Relaxed crystal structures

LiPd2Tl (I4/mmm), relaxed in r2SCAN:
{"group": "I4/mmm", "cell": {"a": 4.153, "c": 7.487}, "sites": [["Li", "2a", 0, 0, 0], ["Pd", "4d", 0, 0.5, 0.25], ["Tl", "2b", 0, 0, 0.5]]}

Ca2MgTl (Fm-3m), relaxed in r2SCAN:
{"group": "Fm-3m", "cell": {"a": 7.751}, "sites": [["Mg", "4b", 0.5, 0.5, 0.5], ["Ca", "8c", 0.25, 0.25, 0.25], ["Tl", "4a", 0, 0, 0]]}

LiRh2Tl (Fm-3m), relaxed in r2SCAN:
{"group": "Fm-3m", "cell": {"a": 6.264}, "sites": [["Li", "4b", 0.5, 0.5, 0.5], ["Rh", "8c", 0.25, 0.25, 0.25], ["Tl", "4a", 0, 0, 0]]}

Ca2LaTl (P4/mmm), relaxed in r2SCAN:
{"group": "P4/mmm", "cell": {"a": 4.992, "c": 5.308}, "sites": [["Tl", "1a", 0, 0, 0], ["La", "1c", 0.5, 0.5, 0], ["Ca", "2e", 0, 0.5, 0.5]]}

KNa2Tl (Fm-3m), relaxed in r2SCAN:
{"group": "Fm-3m", "cell": {"a": 8.182}, "sites": [["K", "4b", 0.5, 0.5, 0.5], ["Na", "8c", 0.25, 0.25, 0.25], ["Tl", "4a", 0, 0, 0]]}

Zr2TiTl (P4/mmm), relaxed in r2SCAN:
{"group": "P4/mmm", "cell": {"a": 4.598, "c": 4.072}, "sites": [["Tl", "1a", 0, 0, 0], ["Ti", "1c", 0.5, 0.5, 0], ["Zr", "2e", 0, 0.5, 0.5]]}

MgZr2Tl (P4/mmm), relaxed in r2SCAN:
{"group": "P4/mmm", "cell": {"a": 4.422, "c": 4.486}, "sites": [["Tl", "1a", 0, 0, 0], ["Mg", "1c", 0.5, 0.5, 0], ["Zr", "2e", 0, 0.5, 0.5]]}

LiZr2Tl (P4/mmm), relaxed in r2SCAN:
{"group": "P4/mmm", "cell": {"a": 4.347, "c": 4.391}, "sites": [["Tl", "1a", 0, 0, 0], ["Li", "1c", 0.5, 0.5, 0], ["Zr", "2e", 0, 0.5, 0.5]]}

MgZr2Tl (Fm-3m), relaxed in r2SCAN:
{"group": "Fm-3m", "cell": {"a": 7.073}, "sites": [["Mg", "4b", 0.5, 0.5, 0.5], ["Zr", "8c", 0.25, 0.25, 0.25], ["Tl", "4a", 0, 0, 0]]}

MgTi2Tl (P4/mmm), relaxed in r2SCAN:
{"group": "P4/mmm", "cell": {"a": 4.14, "c": 4.483}, "sites": [["Tl", "1a", 0, 0, 0], ["Mg", "1c", 0.5, 0.5, 0], ["Ti", "2e", 0, 0.5, 0.5]]}
